Relaxed surfaces of YRu2O6 (P-31m)

Miller indices refer to the conventional cell with roughly a = 5.2 Å, c = 4.8 Å. A slab's termination, or an adsorbate's site, needn't be the most stable one. Unless it was free, the lattice is the bulk crystal's, which may come from another functional.

A (0001) slab (48 O, 16 Ru and 8 Y atoms), relaxed in r2SCAN with the first 38 atoms held:
72
Lattice="5.1472 0 0 0 8.9152 0 0 0 34.6912" pbc="T T F"
Y 0 0 12.498
Y 2.574 4.458 12.498
O 3.318 0 13.863
O 0.915 1.584 13.863
O 3.488 2.873 13.863
O 0.744 4.458 13.863
O 3.488 6.042 13.863
O 0.915 7.331 13.863
Ru 2.574 1.486 14.922
Ru 0 2.972 14.922
Ru 0 5.943 14.922
Ru 2.574 7.429 14.922
O 1.829 0 15.98
O 4.232 1.584 15.98
O 1.659 2.873 15.98
O 4.403 4.458 15.98
O 1.659 6.042 15.98
O 4.232 7.331 15.98
Y 0 0 17.346
Y 2.574 4.458 17.346
O 3.318 0 18.711
O 0.915 1.584 18.711
O 3.488 2.873 18.711
O 0.744 4.458 18.711
O 3.488 6.042 18.711
O 0.915 7.331 18.711
Ru 2.574 1.486 19.769
Ru 0 2.972 19.769
Ru 0 5.943 19.769
Ru 2.574 7.429 19.769
O 1.829 0 20.828
O 4.232 1.584 20.828
O 1.659 2.873 20.828
O 4.403 4.458 20.828
O 1.659 6.042 20.828
O 4.232 7.331 20.828
Y 0 0 22.193
Y 2.574 4.458 22.193
O 3.013 0 8.768
O 1.041 1.838 8.765
O 1.041 7.077 8.765
O 3.613 2.774 9.004
O 0.605 4.458 8.978
O 3.613 6.141 9.004
Y 5.134 0 9.072
Ru 2.541 1.581 9.933
Ru 2.541 7.335 9.933
Ru 0.045 3.054 10.022
Ru 0.045 5.861 10.022
O 1.554 0 10.836
O 4.257 1.368 10.899
O 4.257 7.547 10.899
O 1.693 2.851 11.154
O 4.391 4.458 11.177
O 1.693 6.064 11.154
O 3.33 0 23.515
O 0.881 1.606 23.537
O 0.881 7.309 23.537
O 3.464 3.09 23.792
O 3.464 5.826 23.792
O 1.019 4.458 23.855
Ru 2.528 1.404 24.669
Ru 2.528 7.511 24.669
Ru 0.032 2.877 24.758
Ru 0.032 6.038 24.758
Y 2.586 4.458 25.619
O 1.969 0 25.713
O 4.108 1.683 25.687
O 4.108 7.232 25.687
O 1.532 2.62 25.926
O 4.707 4.458 25.923
O 1.532 6.296 25.926

A (11-22) slab (72 O, 24 Ru and 12 Y atoms), relaxed in r2SCAN:
108
Lattice="8.9152 0 0 0 14.1414 0 0 0 24.6431" pbc="T T F"
O 0 2.826 7.004
O 0 9.887 7.008
O 2.204 1.78 7.841
O 6.711 1.78 7.841
O 2.202 8.844 7.844
O 6.713 8.844 7.844
O 2.71 4.711 7.94
O 6.205 4.711 7.94
O 2.711 11.778 7.94
O 6.204 11.778 7.94
Ru 1.37 3.57 8.078
Ru 7.545 3.57 8.078
O 0 5.164 8.061
Ru 1.371 10.636 8.08
Ru 7.544 10.636 8.08
O 0 12.228 8.061
Y 0 0.202 8.191
Y 0 7.282 8.188
O 4.458 0.303 9.264
O 4.458 7.373 9.269
Y 4.458 5.096 9.429
Y 4.458 12.167 9.429
Ru 2.911 1.517 9.609
Ru 6.004 1.517 9.609
Ru 2.911 8.587 9.612
Ru 6.004 8.587 9.612
O 1.544 0.107 9.683
O 7.371 0.107 9.683
O 4.458 2.798 9.693
O 1.54 7.18 9.686
O 7.375 7.18 9.686
O 4.458 9.868 9.693
O 1.476 2.916 9.849
O 7.439 2.916 9.849
O 1.477 9.987 9.851
O 7.438 9.987 9.851
O 2.903 5.337 11.085
O 6.012 5.337 11.085
O 2.904 12.408 11.086
O 6.011 12.408 11.086
O 0 5.434 11.42
O 0 12.505 11.416
O 2.89 1.081 11.556
O 6.025 1.081 11.556
Y 0 3.125 11.637
Ru 1.537 6.662 11.62
Ru 7.379 6.662 11.62
O 2.889 8.153 11.558
O 6.026 8.153 11.558
Y 0 10.196 11.639
Ru 1.537 13.733 11.618
Ru 7.378 13.733 11.618
O 0 0.862 11.787
O 0 7.934 11.79
O 4.458 3.911 12.853
O 4.458 10.983 12.856
Y 4.458 1.649 13.005
Ru 2.921 5.182 13.023
Ru 5.994 5.182 13.023
Y 4.458 8.72 13.006
Ru 2.92 12.253 13.025
Ru 5.995 12.253 13.025
O 1.568 3.692 13.085
O 7.347 3.692 13.085
O 1.568 10.764 13.087
O 7.348 10.764 13.087
O 4.458 6.411 13.224
O 4.458 13.481 13.227
O 1.554 6.507 13.558
O 7.361 6.507 13.558
O 1.553 13.578 13.557
O 7.362 13.578 13.557
O 2.98 1.858 14.792
O 5.935 1.858 14.792
O 2.981 8.929 14.794
O 5.934 8.929 14.794
O 0 1.977 14.95
Ru 1.546 3.258 15.031
Ru 7.369 3.258 15.031
O 2.918 4.665 14.957
O 5.998 4.665 14.957
O 0 9.047 14.951
Ru 1.546 10.327 15.034
Ru 7.369 10.327 15.034
O 2.914 11.738 14.96
O 6.002 11.738 14.96
Y 0 6.749 15.214
Y 0 13.819 15.214
O 0 4.472 15.374
O 0 11.542 15.379
Y 4.458 4.563 16.455
Y 4.458 11.643 16.452
Ru 3.087 1.208 16.563
Ru 5.828 1.208 16.563
O 4.458 6.681 16.582
Ru 3.088 8.274 16.565
Ru 5.828 8.274 16.565
O 4.458 13.758 16.582
O 1.747 0.067 16.703
O 7.168 0.067 16.703
O 1.747 7.134 16.703
O 7.168 7.134 16.703
O 2.256 3.001 16.799
O 6.659 3.001 16.799
O 2.254 10.065 16.802
O 6.662 10.065 16.802
O 4.458 1.957 17.635
O 4.458 9.018 17.639
